Relaxed surfaces of CsHf12B16Bi7 (P3m1)

Miller indices refer to the conventional cell with roughly a = 6.4 Å, c = 17.7 Å. A slab's termination, or an adsorbate's site, needn't be the most stable one. Unless it was free, the lattice is the bulk crystal's, which may come from another functional.

A (0001) slab (16 B, 7 Bi, 1 Cs and 12 Hf atoms, net moment 0.8 μB), relaxed in r2SCAN with the first 16 atoms held:
36
Lattice="6.4188 0 0 -3.2094 5.5588 0 0 0 30.644" pbc="T T F"
Hf 1.589 0.917 13.131
Hf 4.83 0.917 13.131
Hf 0 3.706 13.135
Hf 3.209 3.725 13.131
B 0 0 14.8
B 3.209 0.001 14.794
B 0 1.853 14.786
B 3.209 1.853 14.774
B 1.606 2.779 14.794
B 4.813 2.779 14.794
B -1.604 4.632 14.786
B 1.604 4.632 14.786
Hf 1.606 0.927 16.513
Hf 4.813 0.927 16.513
Hf 0 3.706 16.511
Hf 3.209 3.704 16.513
Cs 0 0 8.571
Bi 3.209 0.012 10.652
Bi 1.615 2.773 10.652
Bi 4.803 2.773 10.652
B 0 0 18.25
B 0 1.854 18.236
B 3.209 1.853 18.237
B -1.604 4.632 18.236
B 1.604 4.632 18.236
B 3.209 0 18.25
B -1.605 2.779 18.25
B 1.605 2.779 18.25
Hf 1.605 0.927 19.911
Hf 4.814 0.927 19.911
Hf 0 3.706 19.909
Hf 3.209 3.706 19.911
Bi 0 1.85 22.446
Bi 3.209 1.853 22.448
Bi -1.607 4.634 22.446
Bi 1.607 4.634 22.446

A (0001) slab (32 B, 14 Bi, 2 Cs and 24 Hf atoms, net moment 1.9 μB), relaxed in r2SCAN with the first 56 atoms held:
72
Lattice="6.4188 0 0 0 11.1177 0 0 0 34.2347" pbc="T T F"
Hf 1.589 0.917 13.131
Hf 4.83 0.917 13.131
Hf 0 3.706 13.135
Hf 3.209 3.725 13.131
Hf 1.621 6.476 13.131
Hf 4.798 6.476 13.131
Hf 0 9.283 13.131
Hf 3.209 9.265 13.135
B 0 0 14.8
B 3.209 0.001 14.794
B 0 1.853 14.786
B 3.209 1.853 14.774
B 1.606 2.779 14.794
B 4.813 2.779 14.794
B 1.604 4.632 14.786
B 4.815 4.632 14.786
B 0 5.56 14.794
B 3.209 5.559 14.8
B 0 7.412 14.774
B 3.209 7.412 14.786
B 1.603 8.338 14.794
B 4.815 8.338 14.794
B 1.605 10.191 14.786
B 4.814 10.191 14.786
Hf 1.606 0.927 16.513
Hf 4.813 0.927 16.513
Hf 0 3.706 16.511
Hf 3.209 3.704 16.513
Hf 1.603 6.486 16.513
Hf 4.816 6.486 16.513
Hf 0 9.263 16.513
Hf 3.209 9.265 16.511
B 0 1.853 18.239
B 3.209 1.853 18.239
B 1.604 4.632 18.239
B 4.814 4.632 18.239
B 0 7.412 18.239
B 3.209 7.412 18.239
B 1.605 10.191 18.239
B 4.814 10.191 18.239
B 0 0 18.25
B 3.209 0 18.251
B 1.605 2.779 18.251
B 4.814 2.779 18.251
B 0 5.559 18.251
B 3.209 5.559 18.25
B 1.605 8.338 18.251
B 4.814 8.338 18.251
Hf 1.607 0.928 19.915
Hf 4.812 0.928 19.915
Hf 0 3.706 19.915
Hf 3.209 3.704 19.915
Hf 1.603 6.486 19.915
Hf 4.816 6.486 19.915
Hf 0 9.263 19.915
Hf 3.209 9.265 19.915
Cs 0 11.112 8.503
Bi 1.631 2.813 10.63
Bi 4.787 2.813 10.63
Bi 0 5.574 10.607
Bi 1.605 8.288 10.631
Bi 4.814 8.288 10.631
Bi 3.209 0.021 10.659
Bi 1.599 4.621 22.404
Bi 4.819 4.621 22.404
Bi 3.209 7.427 22.404
Bi 0 1.834 22.454
Bi 3.209 1.843 22.453
Bi 0 7.415 22.456
Bi 1.601 10.195 22.451
Bi 4.817 10.195 22.451
Cs 3.209 5.585 25.687
